Relaxed crystal structures

HoMo6Se8 (R-3), relaxed in r2SCAN:
{"group": "R-3", "cell": {"a": 9.5, "c": 11.795}, "sites": [["Ho", "3a", 0, 0, 0], ["Mo", "18f", 0.0177, 0.1697, 0.4061], ["Se", "6c", 0, 0, 0.2363], ["Se", "18f", 0.0061, 0.6265, 0.7485]]}
